Relaxed point defects in MgAl4Li2Te8 (C2)

Each is one defect in a periodic cell, named by the atoms that it adds and removes. Nearby atoms may have rearranged, and its site needn't be the most stable one. Unless it was free, the lattice is the bulk crystal's, which may come from another functional.

Li in place of one Te atom (Al16Li9Mg4Te31, charge -1), relaxed in r2SCAN+rVV10:
60
Lattice="-8.8953 0 8.8861 -8.9034 0 -8.8787 -0.0041 -11.73 -8.8824" pbc="T T T"
Al -8.854 -11.671 -13.262
Te -11.115 -10.333 -13.343
Te -6.577 -10.436 -13.182
Te -8.786 -7.228 -11.225
Li -11.015 -8.781 -11.078
Al -6.748 -8.836 -11.141
Te -11.4 -10.389 -8.898
Te -6.607 -10.284 -8.897
Al -8.844 -6.026 -8.932
Te -10.979 -4.398 -8.902
Te -6.771 -4.316 -8.865
Te -2.376 -10.191 -8.797
Te -15.558 -10.1 -8.757
Mg -13.364 -5.882 -8.846
Al -11.053 -8.927 -6.723
Te -8.967 -7.346 -6.704
Al -2.18 -8.76 -6.565
Te -13.3 -7.459 -6.551
Al -6.567 -2.927 -6.584
Li -6.737 -8.901 -6.491
Te -4.435 -7.369 -6.506
Li -11.159 -3.06 -6.477
Te -8.857 -1.524 -6.533
Li -15.752 -8.735 -6.407
Te -11.144 -10.398 -4.552
Al -13.24 -5.772 -4.486
Te -6.783 -4.524 -4.536
Al -8.894 -11.658 -4.389
Al -4.487 -5.702 -4.394
Te -10.906 -4.743 -4.382
Te -15.467 -4.399 -4.387
Te -2.192 -4.499 -4.307
Te -6.599 -10.409 -4.181
Li -13.168 -0.425 -3.461
Al -11.71 -2.861 -2.602
Te -9.117 -1.605 -2.379
Li -11.029 -8.79 -2.347
Te -13.412 -7.394 -2.322
Te -4.538 -7.385 -2.315
Te -8.837 -7.171 -2.259
Li -6.661 -2.896 -2.319
Al -2.278 -2.94 -2.231
Li -14.871 -2.639 -2.187
Te -4.348 -1.377 -2.214
Al -6.823 -8.777 -2.11
Al -13.693 -0.422 -0.459
Te -11.056 -4.25 -0.139
Mg -9.002 -0.067 -0.068
Mg -8.899 -11.697 0.019
Al -9.015 -5.936 0.029
Mg -13.308 -5.835 0.015
Te -6.814 -4.357 0.097
Al -4.451 -0.133 0.054
Te -13.487 -1.319 2.131
Te -9.055 -7.135 2.35
Al -6.575 -2.959 2.338
Li -11.288 -2.934 2.307
Te -4.476 -1.409 2.336
Te -8.811 -1.531 2.365
Te -8.874 -1.574 6.585

Li in place of one Te atom (Al16Li9Mg4Te31, charge -3), relaxed in r2SCAN+rVV10:
60
Lattice="-8.8953 0 8.8861 -8.9034 0 -8.8787 -0.0041 -11.73 -8.8824" pbc="T T T"
Te -11.126 -10.357 -13.309
Al -8.815 -11.613 -13.185
Te -6.558 -10.328 -13.122
Al -6.701 -8.71 -11.076
Te -8.867 -7.271 -11.084
Li -11.048 -8.865 -10.994
Te -15.32 -10.278 -8.944
Mg -17.676 -11.588 -8.787
Mg -8.942 -11.62 -8.847
Te -2.348 -10.209 -8.752
Te -6.538 -10.141 -8.815
Mg -13.347 -5.996 -8.812
Te -7.087 -4.503 -8.756
Te -11.088 -4.392 -8.831
Te -11.311 -10.311 -8.748
Al -9.055 -6.16 -8.734
Al -6.528 -2.971 -6.699
Li -15.572 -8.948 -6.606
Al -11.017 -8.942 -6.605
Te -4.301 -7.194 -6.628
Al -2.202 -8.742 -6.518
Li -6.652 -8.604 -6.488
Li -11.102 -2.929 -6.467
Te -8.757 -1.447 -6.465
Te -13.243 -7.436 -6.448
Te -9.048 -7.273 -6.41
Te -15.666 -4.618 -4.566
Te -11.222 -10.459 -4.466
Te -6.653 -4.444 -4.545
Al -8.925 -11.639 -4.361
Al -4.412 -5.752 -4.442
Al -13.293 -5.704 -4.395
Te -6.706 -10.272 -4.303
Te -2.157 -4.461 -4.251
Te -11.079 -4.399 -4.226
Li -13.415 -0.279 -3.752
Li -11.065 -8.747 -2.292
Te -4.521 -7.399 -2.337
Li -15.778 -3.172 -2.283
Li -6.618 -2.984 -2.261
Te -13.402 -7.205 -2.195
Te -8.813 -7.168 -2.21
Al -2.353 -2.924 -2.176
Te -8.897 -1.502 -2.246
Al -6.817 -8.806 -2.103
Al -11.437 -2.745 -2.105
Te -4.438 -1.375 -2.142
Al -13.671 -1.79 -1.465
Mg -13.353 -4.571 -0.89
Te -10.73 -4.37 0.109
Te -6.72 -4.416 0.103
Al -4.459 -0.08 0.102
Al -8.845 -6.088 0.154
Te -13.429 -1.602 1.361
Al -6.605 -2.984 2.327
Te -8.889 -7.394 2.4
Li -11.274 -2.945 2.353
Te -8.807 -1.502 2.387
Te -4.509 -1.416 2.36
Te -9.012 -1.495 6.664

Li in place of one Te atom (Al16Li9Mg4Te31, charge +2, atomic moments summing to 0.6 μB), relaxed in r2SCAN+rVV10:
60
Lattice="-8.8953 0 8.8861 -8.9034 0 -8.8787 -0.0041 -11.73 -8.8824" pbc="T T T"
Te -11.101 -10.287 -13.334
Al -8.881 -11.648 -13.24
Te -6.6 -10.445 -13.176
Al -6.703 -8.851 -11.119
Li -10.998 -8.684 -11.143
Te -8.716 -7.219 -11.126
Te -15.199 -10.506 -9.048
Mg -8.799 -11.68 -8.858
Te -11.157 -10.209 -8.859
Te -6.463 -10.206 -8.854
Te -10.981 -4.376 -8.88
Te -2.299 -10.282 -8.809
Al -8.866 -6.003 -8.841
Mg -13.356 -5.861 -8.849
Mg -4.45 -5.892 -8.831
Te -6.75 -4.304 -8.817
Li -15.544 -8.983 -6.639
Al -11.046 -8.784 -6.593
Al -2.145 -8.799 -6.618
Li -6.798 -8.713 -6.547
Te -4.383 -7.402 -6.492
Te -13.278 -7.327 -6.471
Te -9.017 -7.144 -6.511
Al -6.54 -2.921 -6.545
Te -8.804 -1.524 -6.481
Li -11.057 -3.094 -6.449
Te -11.247 -10.423 -4.581
Te -15.819 -4.609 -4.572
Te -6.734 -4.54 -4.537
Al -8.978 -11.658 -4.444
Te -6.734 -10.339 -4.367
Al -4.444 -5.747 -4.392
Al -13.505 -5.754 -4.317
Te -2.111 -4.651 -4.225
Te -11.681 -3.924 -3.903
Li -15.692 -3.058 -2.373
Te -4.378 -1.393 -2.359
Li -11.017 -8.89 -2.319
Te -13.36 -7.425 -2.286
Te -4.523 -7.403 -2.301
Te -8.819 -7.287 -2.285
Li -6.664 -2.926 -2.335
Al -6.735 -8.85 -2.204
Al -2.336 -2.99 -2.247
Te -9.092 -1.52 -2.249
Al -11.567 -2.439 -1.684
Al -12.973 -0.465 -0.169
Al -4.416 -0.17 -0.078
Al -8.928 -6.038 -0.009
Te -6.836 -4.388 0
Mg -17.7 -0.021 0.042
Te -11.033 -4.354 0.136
Te -4.474 -1.625 2.099
Al -6.675 -3.034 2.249
Te -8.897 -7.343 2.251
Te -8.843 -1.526 2.329
Te -13.316 -1.39 2.265
Li -11.146 -3.022 2.544
Li -4.448 -0.092 4.321
Te -9.011 -1.511 6.56

Li in place of one Te atom (Al16Li9Mg4Te31, charge -2, atomic moments summing to 0.2 μB), relaxed in r2SCAN+rVV10:
60
Lattice="-8.8953 0 8.8861 -8.9034 0 -8.8787 -0.0041 -11.73 -8.8824" pbc="T T T"
Te -11.186 -10.341 -13.344
Al -8.862 -11.579 -13.213
Te -6.578 -10.342 -13.131
Al -6.716 -8.729 -11.082
Te -8.839 -7.239 -11.111
Li -11.034 -8.822 -11.039
Te -15.283 -10.301 -8.978
Mg -8.954 -11.586 -8.865
Mg -17.668 -11.575 -8.831
Te -11.313 -10.266 -8.786
Te -2.352 -10.206 -8.789
Te -6.535 -10.142 -8.819
Al -9.001 -6.11 -8.773
Mg -13.318 -5.982 -8.843
Te -11.058 -4.372 -8.843
Te -7.041 -4.384 -8.834
Te -4.335 -7.156 -6.668
Al -6.565 -2.926 -6.668
Li -15.558 -8.961 -6.628
Al -11.011 -8.894 -6.641
Al -2.201 -8.742 -6.573
Li -6.688 -8.619 -6.499
Te -13.247 -7.403 -6.457
Li -11.1 -2.951 -6.454
Te -8.788 -1.419 -6.49
Te -9.038 -7.217 -6.444
Te -15.677 -4.581 -4.565
Te -6.716 -4.446 -4.557
Te -11.225 -10.431 -4.518
Al -8.938 -11.619 -4.399
Al -13.316 -5.684 -4.399
Al -4.447 -5.694 -4.445
Te -6.688 -10.299 -4.319
Te -2.159 -4.481 -4.246
Te -11.115 -4.372 -4.163
Li -13.498 -0.41 -3.732
Te -4.531 -7.384 -2.379
Li -15.731 -3.043 -2.358
Li -11.066 -8.767 -2.328
Li -6.655 -2.951 -2.29
Te -8.945 -1.471 -2.266
Te -13.403 -7.239 -2.229
Te -8.813 -7.197 -2.23
Al -2.36 -2.913 -2.189
Te -4.446 -1.368 -2.175
Al -6.801 -8.819 -2.128
Al -11.402 -2.773 -2.01
Al -13.662 -1.863 -1.216
Mg -13.283 -5.203 -0.198
Al -8.803 -6.122 0.125
Te -10.689 -4.355 0.12
Te -6.716 -4.42 0.071
Al -4.461 -0.087 0.079
Te -13.385 -1.596 1.526
Al -6.605 -2.984 2.293
Te -8.793 -1.479 2.349
Te -4.503 -1.432 2.332
Te -8.892 -7.389 2.391
Li -11.194 -2.928 2.406
Te -9.031 -1.472 6.623

Li in place of one Al atom (Al15Li9Mg4Te32, charge -1, atomic moments summing to 0.6 μB), relaxed in r2SCAN+rVV10:
60
Lattice="-8.8953 0 8.8861 -8.9034 0 -8.8787 -0.0041 -11.73 -8.8824" pbc="T T T"
Te -11.19 -10.353 -13.424
Al -8.926 -11.599 -13.306
Te -6.613 -10.437 -13.153
Li -11.073 -8.783 -11.214
Te -8.827 -7.242 -11.171
Al -6.782 -8.837 -11.116
Te -11.244 -10.264 -8.872
Te -6.563 -10.268 -8.885
Te -15.417 -10.237 -8.915
Al -8.901 -6.016 -8.884
Te -10.986 -4.351 -8.911
Te -6.814 -4.356 -8.861
Te -2.399 -10.25 -8.843
Al -11.028 -8.826 -6.645
Al -2.101 -8.806 -6.619
Te -13.271 -7.399 -6.562
Te -8.981 -7.232 -6.591
Al -6.622 -2.943 -6.613
Li -15.613 -8.886 -6.491
Li -6.735 -8.783 -6.544
Te -4.354 -7.366 -6.549
Li -11.215 -2.99 -6.474
Te -8.87 -1.509 -6.546
Te -11.198 -10.424 -4.605
Te -15.645 -4.573 -4.616
Al -8.886 -11.589 -4.46
Te -6.754 -4.525 -4.545
Al -13.355 -5.768 -4.436
Al -4.452 -5.718 -4.447
Te -6.624 -10.343 -4.327
Te -2.149 -4.526 -4.347
Te -11.062 -4.581 -4.243
Li -11.073 -8.885 -2.373
Li -15.471 -2.978 -2.397
Li -6.529 -2.841 -2.383
Te -9.018 -1.548 -2.367
Te -13.325 -1.286 -2.376
Al -6.815 -8.787 -2.259
Te -13.433 -7.414 -2.325
Te -4.552 -7.36 -2.343
Al -2.277 -2.941 -2.28
Te -4.287 -1.307 -2.311
Al -11.323 -2.93 -2.225
Te -8.903 -7.368 -1.894
Mg -8.899 -11.694 -0.003
Mg -13.318 -5.826 -0.007
Mg -4.477 -5.812 -0.003
Li -8.893 -5.509 0.03
Te -11.168 -4.173 0.026
Te -6.629 -4.158 -0.01
Al -13.368 -0.189 -0.034
Al -4.435 -0.206 0.04
Mg -8.898 -0.077 -0.002
Te -8.9 -7.398 1.909
Al -6.471 -2.924 2.245
Te -13.512 -1.304 2.309
Li -11.257 -2.835 2.383
Te -8.777 -1.54 2.367
Te -4.464 -1.29 2.393
Te -8.927 -1.506 6.537

Mg in place of one Te atom (Al16Li8Mg5Te31, charge +2), loosely relaxed in r2SCAN+rVV10:
60
Lattice="-8.8953 0 8.8861 -8.9034 0 -8.8787 -0.0041 -11.73 -8.8824" pbc="T T T"
Te -11.023 -10.246 -13.324
Al -8.824 -11.727 -13.229
Te -6.592 -10.448 -13.157
Al -6.719 -8.831 -11.124
Te -8.757 -7.241 -11.129
Li -11.011 -8.708 -11.034
Te -15.2 -10.528 -9.038
Mg -8.822 -11.664 -8.868
Te -6.469 -10.208 -8.856
Al -8.864 -6.017 -8.854
Te -10.98 -4.385 -8.89
Te -11.203 -10.258 -8.81
Te -2.299 -10.287 -8.822
Mg -13.355 -5.87 -8.821
Mg -4.431 -5.89 -8.837
Te -6.753 -4.332 -8.822
Al -2.13 -8.768 -6.669
Li -15.547 -8.995 -6.629
Al -11.063 -8.792 -6.573
Li -6.806 -8.681 -6.586
Al -6.508 -2.956 -6.558
Te -4.379 -7.413 -6.486
Te -9.035 -7.155 -6.527
Te -8.802 -1.559 -6.483
Te -13.29 -7.324 -6.446
Li -11.007 -3.167 -6.421
Mg -4.437 -11.628 -4.795
Te -11.226 -10.389 -4.525
Te -15.846 -4.6 -4.547
Te -6.746 -4.566 -4.539
Al -9.015 -11.69 -4.43
Al -4.445 -5.734 -4.387
Te -6.773 -10.282 -4.347
Al -13.498 -5.687 -4.315
Te -2.108 -4.647 -4.248
Te -11.548 -4.022 -3.913
Li -15.657 -3.068 -2.363
Li -6.669 -2.941 -2.351
Te -4.38 -1.413 -2.378
Li -10.999 -8.821 -2.319
Te -13.381 -7.404 -2.296
Te -4.503 -7.396 -2.29
Te -8.791 -7.248 -2.276
Al -2.332 -3.005 -2.257
Te -9.112 -1.536 -2.227
Al -6.722 -8.81 -2.117
Al -11.616 -2.472 -1.738
Al -12.982 -0.562 -0.188
Al -4.42 -0.145 -0.139
Al -8.94 -6.004 0.003
Te -6.828 -4.374 0.019
Mg -17.698 -0.034 0.055
Te -11.037 -4.329 0.154
Te -4.447 -1.665 2.045
Te -8.895 -7.336 2.247
Al -6.712 -3.052 2.288
Te -8.844 -1.511 2.328
Te -13.378 -1.352 2.287
Li -11.216 -2.982 2.534
Te -8.997 -1.528 6.571

Mg in place of one Te atom (Al16Li8Mg5Te31, charge +4), loosely relaxed in r2SCAN+rVV10:
60
Lattice="-8.8953 0 8.8861 -8.9034 0 -8.8787 -0.0041 -11.73 -8.8824" pbc="T T T"
Te -11.217 -10.402 -13.492
Al -8.912 -11.594 -13.409
Te -6.622 -10.381 -13.174
Li -11.199 -8.876 -11.281
Al -6.693 -8.797 -11.147
Te -8.9 -7.352 -11.016
Mg -8.935 -11.293 -9.495
Te -15.444 -10.115 -8.976
Te -2.362 -10.162 -8.915
Te -6.799 -4.271 -8.942
Te -11.028 -4.238 -8.921
Te -11.312 -10.145 -8.834
Te -6.542 -10.122 -8.844
Al -8.915 -5.856 -8.825
Al -6.621 -2.886 -6.673
Al -2.201 -8.83 -6.646
Al -11.006 -8.681 -6.645
Te -13.296 -7.314 -6.579
Te -4.357 -7.314 -6.594
Te -8.999 -7.076 -6.554
Te -8.868 -1.484 -6.613
Li -15.505 -8.906 -6.531
Li -6.795 -8.637 -6.506
Li -11.238 -2.84 -6.481
Te -11.296 -10.401 -4.675
Te -6.773 -4.49 -4.637
Mg -0.04 -5.866 -4.473
Al -4.505 -5.683 -4.525
Te -15.492 -4.333 -4.527
Al -13.24 -5.776 -4.437
Te -2.278 -4.233 -4.413
Te -6.601 -10.306 -4.349
Te -11.032 -4.481 -4.321
Al -8.981 -11.063 -3.958
Li -6.502 -2.859 -2.506
Te -8.926 -1.547 -2.454
Li -11.077 -8.768 -2.417
Te -4.483 -7.289 -2.427
Te -8.847 -7.156 -2.359
Te -13.203 -1.229 -2.351
Al -6.742 -8.673 -2.299
Te -13.408 -7.328 -2.324
Al -11.222 -2.882 -2.286
Li -15.412 -2.708 -2.285
Te -4.369 -1.231 -2.347
Al -2.316 -2.761 -2.21
Al -8.953 -5.944 -0.086
Mg -4.401 -5.848 -0.079
Te -6.804 -4.32 -0.116
Mg -8.871 -11.635 0.011
Mg -13.328 -5.755 -0.009
Te -10.97 -4.221 0.013
Al -13.394 -0.09 -0.044
Al -4.45 -0.075 -0.049
Te -8.892 -7.383 2.116
Al -6.103 -3.217 2.074
Li -11.312 -2.668 2.249
Te -13.538 -1.221 2.274
Te -4.617 -1.209 2.32
Te -8.93 -1.412 6.505

Mg in place of one Te atom (Al16Li8Mg5Te31, charge -2), loosely relaxed in r2SCAN+rVV10:
60
Lattice="-8.8953 0 8.8861 -8.9034 0 -8.8787 -0.0041 -11.73 -8.8824" pbc="T T T"
Te -11.223 -10.411 -13.343
Al -8.933 -11.717 -13.215
Te -6.646 -10.477 -13.147
Li -11.039 -8.83 -11.085
Al -6.766 -8.85 -11.123
Te -8.816 -7.259 -11.127
Te -15.324 -10.327 -9.009
Mg -17.699 -11.67 -8.864
Te -6.578 -10.276 -8.878
Te -10.979 -4.358 -8.9
Te -6.773 -4.333 -8.885
Te -2.35 -10.255 -8.801
Al -8.851 -6.007 -8.849
Mg -13.331 -5.883 -8.824
Te -11.183 -10.128 -8.716
Al -6.512 -2.871 -6.659
Li -15.555 -9.034 -6.609
Al -2.148 -8.842 -6.559
Li -6.786 -8.681 -6.619
Al -10.902 -8.721 -6.55
Te -13.262 -7.426 -6.499
Te -4.361 -7.36 -6.511
Te -8.93 -7.023 -6.458
Te -8.839 -1.52 -6.533
Li -11.153 -3.061 -6.427
Te -6.675 -4.415 -4.555
Te -11.161 -10.335 -4.491
Te -15.689 -4.577 -4.504
Al -8.925 -11.621 -4.401
Te -6.717 -10.212 -4.367
Al -13.359 -5.748 -4.438
Al -4.432 -5.693 -4.404
Te -2.118 -4.529 -4.308
Te -11.158 -4.505 -4.15
Mg -13.618 -0.536 -3.57
Li -15.101 -2.896 -2.399
Li -11.02 -8.764 -2.272
Te -13.443 -7.396 -2.297
Te -4.523 -7.361 -2.32
Li -6.764 -2.852 -2.295
Al -2.269 -2.933 -2.26
Te -9.278 -1.601 -2.323
Te -4.371 -1.403 -2.262
Te -8.816 -7.158 -2.202
Al -6.808 -8.77 -2.143
Al -12.035 -2.797 -2.103
Al -12.877 -0.59 -0.795
Mg -8.991 -0.02 -0.057
Mg -13.26 -5.79 0.023
Al -4.451 -0.165 0.011
Te -10.914 -4.385 0.064
Te -6.787 -4.373 0.091
Al -8.922 -6.056 0.16
Te -13.431 -1.319 1.879
Al -6.621 -2.989 2.341
Te -4.509 -1.438 2.307
Te -8.885 -7.423 2.381
Li -11.288 -2.926 2.365
Te -8.827 -1.503 2.363
Te -8.873 -1.55 6.564

Mg in place of one Te atom (Al16Li8Mg5Te31, charge -4), loosely relaxed in r2SCAN+rVV10:
60
Lattice="-8.8953 0 8.8861 -8.9034 0 -8.8787 -0.0041 -11.73 -8.8824" pbc="T T T"
Te -11.183 -10.374 -13.31
Al -8.845 -11.649 -13.152
Te -6.593 -10.325 -13.13
Al -6.727 -8.714 -11.086
Te -8.863 -7.237 -11.074
Li -11.028 -8.895 -10.982
Te -15.366 -10.311 -8.883
Te -6.588 -10.208 -8.874
Mg -17.714 -11.67 -8.803
Te -11.322 -10.411 -8.763
Te -2.359 -10.235 -8.773
Al -8.919 -6.04 -8.762
Mg -13.31 -5.911 -8.802
Te -11.022 -4.333 -8.808
Te -6.943 -4.34 -8.807
Al -10.956 -8.938 -6.68
Li -15.631 -8.934 -6.586
Li -6.615 -8.672 -6.56
Te -4.311 -7.212 -6.634
Al -6.57 -2.98 -6.56
Al -2.216 -8.77 -6.516
Te -13.25 -7.515 -6.541
Te -8.965 -7.277 -6.49
Te -8.82 -1.481 -6.449
Li -11.167 -2.966 -6.342
Te -15.62 -4.628 -4.559
Te -11.16 -10.374 -4.472
Al -13.274 -5.812 -4.492
Te -6.733 -4.568 -4.489
Al -4.443 -5.79 -4.425
Al -8.905 -11.625 -4.35
Te -6.701 -10.194 -4.26
Te -11.02 -4.659 -4.261
Te -2.162 -4.544 -4.213
Mg -13.602 -0.487 -3.575
Al -12.148 -2.556 -2.751
Li -15.287 -2.855 -2.434
Li -11.075 -8.711 -2.268
Te -4.512 -7.405 -2.279
Li -6.686 -2.948 -2.282
Te -9.041 -1.6 -2.339
Te -4.413 -1.4 -2.258
Te -13.431 -7.211 -2.213
Al -2.311 -2.923 -2.195
Te -8.818 -7.171 -2.1
Al -6.814 -8.774 -2.005
Mg -13.198 -4.501 -0.986
Al -13.422 -1.313 -0.901
Mg -8.97 -0.051 -0.068
Al -4.484 -0.116 -0.012
Te -6.721 -4.391 0.125
Te -10.716 -4.245 0.119
Al -8.921 -6.02 0.252
Te -13.473 -1.466 1.977
Al -6.571 -2.967 2.347
Te -4.517 -1.341 2.306
Li -11.266 -2.993 2.429
Te -8.784 -1.49 2.414
Te -8.924 -7.387 2.464
Te -8.908 -1.545 6.616

Mg in place of one Te atom (Al16Li8Mg5Te31, charge +3, atomic moments summing to 0.3 μB), loosely relaxed in r2SCAN+rVV10:
60
Lattice="-8.8953 0 8.8861 -8.9034 0 -8.8787 -0.0041 -11.73 -8.8824" pbc="T T T"
Te -11.2 -10.358 -13.471
Al -8.915 -11.585 -13.402
Te -6.623 -10.377 -13.182
Li -11.203 -8.85 -11.248
Al -6.69 -8.791 -11.152
Te -8.902 -7.349 -11.031
Mg -8.912 -11.336 -9.459
Te -15.439 -10.122 -8.976
Te -6.533 -10.127 -8.865
Te -2.364 -10.149 -8.913
Te -6.807 -4.266 -8.936
Te -11.027 -4.234 -8.937
Te -11.293 -10.166 -8.824
Al -8.925 -5.852 -8.842
Al -6.63 -2.89 -6.663
Al -2.197 -8.815 -6.648
Al -11.024 -8.675 -6.643
Te -13.317 -7.338 -6.577
Te -4.367 -7.312 -6.578
Te -9.006 -7.078 -6.569
Te -8.88 -1.491 -6.599
Li -15.537 -8.898 -6.54
Li -6.804 -8.654 -6.52
Li -11.327 -2.783 -6.508
Te -11.28 -10.419 -4.686
Te -6.779 -4.489 -4.624
Al -13.33 -5.739 -4.458
Al -4.51 -5.689 -4.495
Te -15.525 -4.285 -4.535
Te -11.085 -4.471 -4.359
Te -2.28 -4.237 -4.418
Te -6.586 -10.301 -4.348
Al -8.966 -11.034 -3.926
Li -6.501 -2.877 -2.475
Te -8.936 -1.551 -2.462
Li -11.106 -8.789 -2.431
Te -4.483 -7.251 -2.365
Te -8.868 -7.201 -2.375
Te -13.211 -1.224 -2.353
Al -6.729 -8.666 -2.301
Te -13.407 -7.329 -2.336
Al -11.237 -2.891 -2.312
Li -15.417 -2.721 -2.305
Te -4.368 -1.226 -2.329
Al -2.313 -2.756 -2.217
Al -8.927 -5.913 -0.131
Te -6.897 -4.239 -0.112
Mg -8.881 -11.625 0.036
Mg -13.352 -5.778 -0.017
Mg -4.51 -5.732 -0.002
Te -11.004 -4.248 -0.028
Al -13.39 -0.098 -0.042
Al -4.432 -0.104 -0.001
Al -5.517 -3.56 2.044
Te -8.905 -7.356 2.086
Li -11.294 -2.709 2.212
Te -13.523 -1.247 2.269
Te -4.661 -1.146 2.345
Mg -8.903 -5.843 4.395
Te -8.93 -1.391 6.53

Mg in place of one Te atom (Al16Li8Mg5Te31, charge +1, atomic moments summing to 0.3 μB), relaxed in r2SCAN+rVV10:
60
Lattice="-8.8953 0 8.8861 -8.9034 0 -8.8787 -0.0041 -11.73 -8.8824" pbc="T T T"
Te -11.131 -10.373 -13.334
Al -8.851 -11.694 -13.248
Te -6.587 -10.459 -13.172
Te -8.769 -7.234 -11.188
Al -6.73 -8.83 -11.148
Li -11.013 -8.73 -11.139
Te -15.228 -10.449 -9.046
Mg -8.851 -11.662 -8.875
Te -11.245 -10.274 -8.906
Te -6.502 -10.183 -8.862
Al -8.875 -6.022 -8.903
Te -10.978 -4.368 -8.884
Te -6.765 -4.338 -8.876
Mg -17.707 -11.706 -8.842
Te -2.323 -10.255 -8.824
Mg -13.345 -5.867 -8.841
Mg -4.425 -5.882 -8.84
Li -15.54 -8.991 -6.62
Al -11.087 -8.831 -6.643
Al -2.163 -8.823 -6.613
Li -6.778 -8.712 -6.559
Te -9.037 -7.212 -6.598
Al -6.525 -2.931 -6.628
Te -4.38 -7.395 -6.486
Te -13.289 -7.317 -6.459
Te -8.813 -1.535 -6.513
Li -11.09 -3.064 -6.445
Te -11.219 -10.405 -4.569
Te -6.739 -4.52 -4.583
Te -15.814 -4.533 -4.506
Al -8.963 -11.644 -4.44
Te -6.685 -10.326 -4.352
Al -4.45 -5.712 -4.401
Al -13.481 -5.666 -4.324
Te -2.135 -4.571 -4.259
Te -11.485 -4.046 -3.94
Mg -13.361 -0.417 -3.934
Li -11.013 -8.825 -2.354
Li -15.511 -2.894 -2.364
Te -13.391 -7.394 -2.31
Te -4.518 -7.378 -2.315
Te -8.809 -7.229 -2.262
Li -6.639 -2.98 -2.331
Te -9.026 -1.536 -2.254
Te -4.394 -1.401 -2.256
Al -6.754 -8.812 -2.175
Al -2.321 -2.961 -2.238
Al -11.499 -2.517 -1.74
Al -13.031 -0.594 -0.496
Al -4.44 -0.125 -0.008
Al -8.918 -6.07 0.066
Te -6.822 -4.392 0.065
Te -10.989 -4.39 0.161
Te -13.397 -1.349 2.047
Te -4.495 -1.522 2.238
Te -8.907 -7.392 2.32
Al -6.672 -3.004 2.303
Te -8.846 -1.501 2.328
Li -11.235 -2.943 2.482
Te -8.982 -1.498 6.567

Mg in place of one Te atom (Al16Li8Mg5Te31, charge -1, atomic moments summing to 0.3 μB), relaxed in r2SCAN+rVV10:
60
Lattice="-8.8953 0 8.8861 -8.9034 0 -8.8787 -0.0041 -11.73 -8.8824" pbc="T T T"
Te -11.179 -10.352 -13.341
Te -6.63 -10.522 -13.121
Al -6.751 -8.862 -11.117
Li -11.027 -8.768 -11.09
Te -8.786 -7.253 -11.147
Te -15.365 -10.293 -8.974
Mg -17.73 -11.674 -8.854
Te -6.573 -10.273 -8.858
Al -8.859 -6.034 -8.857
Te -10.975 -4.381 -8.881
Te -6.788 -4.351 -8.892
Te -11.215 -10.183 -8.796
Te -2.352 -10.227 -8.806
Mg -13.336 -5.889 -8.825
Al -6.51 -2.878 -6.689
Li -15.585 -9.032 -6.55
Al -10.967 -8.796 -6.592
Al -2.157 -8.797 -6.585
Li -6.774 -8.71 -6.596
Te -13.288 -7.445 -6.509
Te -4.379 -7.354 -6.504
Te -8.967 -7.12 -6.499
Te -8.829 -1.519 -6.527
Li -11.12 -3.077 -6.425
Te -6.677 -4.397 -4.572
Te -11.188 -10.386 -4.516
Te -15.646 -4.538 -4.457
Al -8.94 -11.645 -4.396
Al -13.344 -5.768 -4.44
Al -4.437 -5.678 -4.402
Te -6.72 -10.241 -4.339
Te -2.122 -4.52 -4.292
Al -8.922 0 -4.326
Te -11.129 -4.537 -4.163
Mg -13.465 -0.346 -3.647
Li -11.014 -8.773 -2.319
Te -13.428 -7.412 -2.304
Te -4.53 -7.356 -2.325
Li -15.062 -2.852 -2.345
Li -6.776 -2.852 -2.292
Te -9.311 -1.603 -2.3
Te -8.819 -7.146 -2.225
Al -2.263 -2.949 -2.228
Te -4.367 -1.419 -2.191
Al -6.81 -8.754 -2.141
Al -11.964 -2.876 -2.101
Al -13.102 -0.447 -0.848
Mg -13.286 -5.816 0.016
Mg -8.966 -0.019 -0.04
Al -8.913 -6.042 0.13
Te -10.939 -4.392 0.082
Te -6.785 -4.366 0.103
Al -4.437 -0.144 0.061
Te -13.403 -1.34 1.769
Te -8.895 -7.38 2.367
Al -6.615 -2.993 2.358
Li -11.265 -2.925 2.379
Te -8.817 -1.513 2.366
Te -4.48 -1.454 2.356
Te -8.874 -1.549 6.58

Mg in place of one Te atom (Al16Li8Mg5Te31, charge -3, atomic moments summing to 0.3 μB), loosely relaxed in r2SCAN+rVV10:
60
Lattice="-8.8953 0 8.8861 -8.9034 0 -8.8787 -0.0041 -11.73 -8.8824" pbc="T T T"
Te -11.153 -10.3 -13.321
Al -8.87 -11.657 -13.152
Te -6.594 -10.38 -13.096
Al -6.729 -8.731 -11.079
Te -8.838 -7.22 -11.103
Li -11.017 -8.848 -10.978
Te -15.368 -10.328 -8.879
Te -6.593 -10.216 -8.859
Mg -17.737 -11.654 -8.797
Te -11.326 -10.405 -8.8
Te -2.358 -10.192 -8.772
Al -8.909 -6.054 -8.785
Mg -13.313 -5.919 -8.819
Te -11.012 -4.355 -8.803
Te -6.939 -4.335 -8.801
Al -10.989 -8.953 -6.697
Li -15.639 -8.981 -6.555
Te -13.277 -7.525 -6.553
Te -4.333 -7.183 -6.638
Al -6.563 -2.966 -6.559
Li -6.613 -8.694 -6.531
Al -2.216 -8.704 -6.539
Te -8.979 -7.307 -6.525
Te -8.82 -1.474 -6.452
Li -11.144 -2.984 -6.365
Te -11.164 -10.382 -4.488
Al -13.261 -5.831 -4.507
Te -15.553 -4.541 -4.512
Te -6.742 -4.534 -4.484
Al -8.915 -11.637 -4.362
Al -4.457 -5.772 -4.422
Te -11.005 -4.67 -4.279
Te -6.67 -10.269 -4.246
Te -2.168 -4.541 -4.203
Mg -13.378 -0.398 -3.622
Al -12.114 -2.625 -2.732
Li -15.333 -2.836 -2.361
Li -11.06 -8.712 -2.288
Te -4.518 -7.409 -2.296
Li -6.746 -2.901 -2.277
Te -9.189 -1.611 -2.335
Te -13.425 -7.231 -2.232
Al -2.324 -2.946 -2.175
Te -4.408 -1.398 -2.207
Te -8.8 -7.179 -2.119
Al -6.803 -8.797 -2.018
Mg -13.193 -4.586 -0.936
Al -13.603 -1.3 -0.891
Mg -8.976 -0.048 -0.061
Al -4.464 -0.079 0.019
Te -6.718 -4.381 0.119
Te -10.715 -4.275 0.137
Al -8.891 -6.028 0.231
Te -13.444 -1.466 1.935
Al -6.569 -2.954 2.331
Te -4.491 -1.357 2.306
Li -11.25 -3.002 2.436
Te -8.789 -1.5 2.404
Te -8.898 -7.364 2.46
Te -8.954 -1.53 6.625
